Relaxed structures from a DFT study of the step Cl* + H* → HCl (earlier: HCl dissociates at a bond to H) on bare Ru(0001)

They can include metastable forms, forms that only their symmetry keeps from distorting, and reference structures, such as a clean host or a free molecule. Many lattices were held, and may come from another functional. Learned potentials proposed many of the starting structures, and made any amorphous part.

A slab (1 Cl, 1 H and 64 Ru atoms), relaxed in r2SCAN+rVV10 with the first 32 atoms held:
66
Lattice="10.788 0 0 -5.394 9.3427 0 0 0 18" pbc="T T F"
Ru 0 1.557 4.75
Ru 2.697 1.557 4.75
Ru 5.394 1.557 4.75
Ru 8.091 1.557 4.75
Ru -1.348 3.893 4.75
Ru 1.348 3.893 4.75
Ru 4.045 3.893 4.75
Ru 6.743 3.893 4.75
Ru -2.697 6.228 4.75
Ru 0 6.228 4.75
Ru 2.697 6.228 4.75
Ru 5.394 6.228 4.75
Ru -4.045 8.564 4.75
Ru -1.348 8.564 4.75
Ru 1.348 8.564 4.75
Ru 4.045 8.564 4.75
Ru 1.348 0.779 6.876
Ru 4.045 0.779 6.876
Ru 6.743 0.779 6.876
Ru 9.44 0.779 6.876
Ru 0 3.114 6.876
Ru 2.697 3.114 6.876
Ru 5.394 3.114 6.876
Ru 8.091 3.114 6.876
Ru -1.348 5.45 6.876
Ru 1.348 5.45 6.876
Ru 4.045 5.45 6.876
Ru 6.743 5.45 6.876
Ru -2.697 7.786 6.876
Ru 0 7.786 6.876
Ru 2.697 7.786 6.876
Ru 5.394 7.786 6.876
Ru 0.008 1.543 8.998
Ru 2.698 1.556 9
Ru 5.402 1.558 8.997
Ru 8.107 1.558 9.003
Ru -1.344 3.892 9.01
Ru 1.36 3.891 9.01
Ru 4.055 3.886 8.999
Ru 6.751 3.884 8.998
Ru -2.691 6.228 8.991
Ru 0.007 6.215 9.01
Ru 2.708 6.229 8.993
Ru 5.404 6.222 9.004
Ru -4.034 8.559 9.006
Ru -1.346 8.556 8.995
Ru 1.362 8.557 8.993
Ru 4.05 8.561 9.001
Ru 1.341 0.779 11.045
Ru 9.457 0.776 11.046
Ru 2.705 3.116 11.046
Ru 8.092 3.117 11.048
Ru 5.4 3.151 11.045
Ru 4.048 5.447 11.048
Ru 6.745 5.444 11.048
Ru -2.724 7.76 11.046
Ru 2.733 7.765 11.044
Ru 5.397 7.783 11.05
Ru 4.049 0.776 11.061
Ru 6.747 0.777 11.058
Ru 0.007 3.094 11.069
Ru -1.362 5.441 11.068
Ru 1.375 5.44 11.065
Ru 0.004 7.792 11.054
H 0.001 4.663 12.134
Cl 5.392 0.003 12.987

A slab (1 Cl, 1 H and 64 Ru atoms), relaxed in rev-vdW-DF2 with the first 32 atoms held:
66
Lattice="10.788 0 0 -5.394 9.3427 0 0 0 18" pbc="T T F"
Ru 0 1.557 4.75
Ru 2.697 1.557 4.75
Ru 5.394 1.557 4.75
Ru 8.091 1.557 4.75
Ru -1.348 3.893 4.75
Ru 1.348 3.893 4.75
Ru 4.045 3.893 4.75
Ru 6.743 3.893 4.75
Ru -2.697 6.228 4.75
Ru 0 6.228 4.75
Ru 2.697 6.228 4.75
Ru 5.394 6.228 4.75
Ru -4.045 8.564 4.75
Ru -1.348 8.564 4.75
Ru 1.348 8.564 4.75
Ru 4.045 8.564 4.75
Ru 1.348 0.779 6.876
Ru 4.045 0.779 6.876
Ru 6.743 0.779 6.876
Ru 9.44 0.779 6.876
Ru 0 3.114 6.876
Ru 2.697 3.114 6.876
Ru 5.394 3.114 6.876
Ru 8.091 3.114 6.876
Ru -1.348 5.45 6.876
Ru 1.348 5.45 6.876
Ru 4.045 5.45 6.876
Ru 6.743 5.45 6.876
Ru -2.697 7.786 6.876
Ru 0 7.786 6.876
Ru 2.697 7.786 6.876
Ru 5.394 7.786 6.876
Ru 0.007 1.544 9.004
Ru 2.697 1.557 9.005
Ru 5.4 1.559 9.003
Ru 8.105 1.558 9.008
Ru -1.346 3.892 9.015
Ru 1.358 3.891 9.014
Ru 4.053 3.886 9.004
Ru 6.75 3.885 9.003
Ru -2.692 6.229 8.996
Ru 0.005 6.217 9.015
Ru 2.705 6.229 8.999
Ru 5.402 6.223 9.01
Ru -4.035 8.56 9.011
Ru -1.348 8.558 9.001
Ru 1.361 8.557 9
Ru 4.048 8.561 9.006
Ru 1.342 0.779 11.061
Ru 4.045 0.779 11.076
Ru 6.75 0.779 11.073
Ru 9.455 0.777 11.062
Ru 0.006 3.094 11.084
Ru 2.705 3.116 11.062
Ru 8.091 3.117 11.064
Ru 5.399 3.152 11.062
Ru -1.364 5.444 11.083
Ru 1.374 5.443 11.08
Ru 4.046 5.446 11.064
Ru 6.745 5.444 11.064
Ru -2.724 7.761 11.063
Ru 0.004 7.789 11.071
Ru 2.732 7.766 11.061
Ru 5.396 7.783 11.066
H 0 4.665 12.167
Cl 5.393 0.003 12.995

A slab (1 Cl, 1 H and 64 Ru atoms), relaxed in PBEsol with the first 32 atoms held:
66
Lattice="10.788 0 0 -5.394 9.3427 0 0 0 18" pbc="T T F"
Ru 0 1.557 4.75
Ru 2.697 1.557 4.75
Ru 5.394 1.557 4.75
Ru 8.091 1.557 4.75
Ru -1.348 3.893 4.75
Ru 1.348 3.893 4.75
Ru 4.045 3.893 4.75
Ru 6.743 3.893 4.75
Ru -2.697 6.228 4.75
Ru 0 6.228 4.75
Ru 2.697 6.228 4.75
Ru 5.394 6.228 4.75
Ru -4.045 8.564 4.75
Ru -1.348 8.564 4.75
Ru 1.348 8.564 4.75
Ru 4.045 8.564 4.75
Ru 1.348 0.779 6.876
Ru 4.045 0.779 6.876
Ru 6.743 0.779 6.876
Ru 9.44 0.779 6.876
Ru 0 3.114 6.876
Ru 2.697 3.114 6.876
Ru 5.394 3.114 6.876
Ru 8.091 3.114 6.876
Ru -1.348 5.45 6.876
Ru 1.348 5.45 6.876
Ru 4.045 5.45 6.876
Ru 6.743 5.45 6.876
Ru -2.697 7.786 6.876
Ru 0 7.786 6.876
Ru 2.697 7.786 6.876
Ru 5.394 7.786 6.876
Ru 0.008 1.543 8.979
Ru 2.697 1.556 8.98
Ru 5.401 1.559 8.978
Ru 8.106 1.558 8.983
Ru -1.345 3.891 8.99
Ru 1.36 3.891 8.99
Ru 4.054 3.886 8.98
Ru 6.751 3.884 8.979
Ru -2.692 6.229 8.972
Ru 0.006 6.216 8.988
Ru 2.706 6.229 8.974
Ru 5.402 6.223 8.984
Ru -4.034 8.56 8.987
Ru -1.348 8.557 8.976
Ru 1.362 8.556 8.975
Ru 4.049 8.562 8.983
Ru 1.339 0.779 11.01
Ru 4.049 0.776 11.026
Ru 6.743 0.776 11.024
Ru 9.455 0.777 11.01
Ru 0.006 3.097 11.031
Ru 2.704 3.117 11.011
Ru 8.091 3.119 11.013
Ru 5.399 3.154 11.01
Ru -1.362 5.441 11.031
Ru 1.372 5.441 11.029
Ru 4.046 5.446 11.011
Ru 6.744 5.444 11.012
Ru -2.727 7.76 11.012
Ru 0.004 7.795 11.022
Ru 2.734 7.765 11.01
Ru 5.396 7.784 11.014
H -0.002 4.665 12.093
Cl 5.391 0.005 12.898
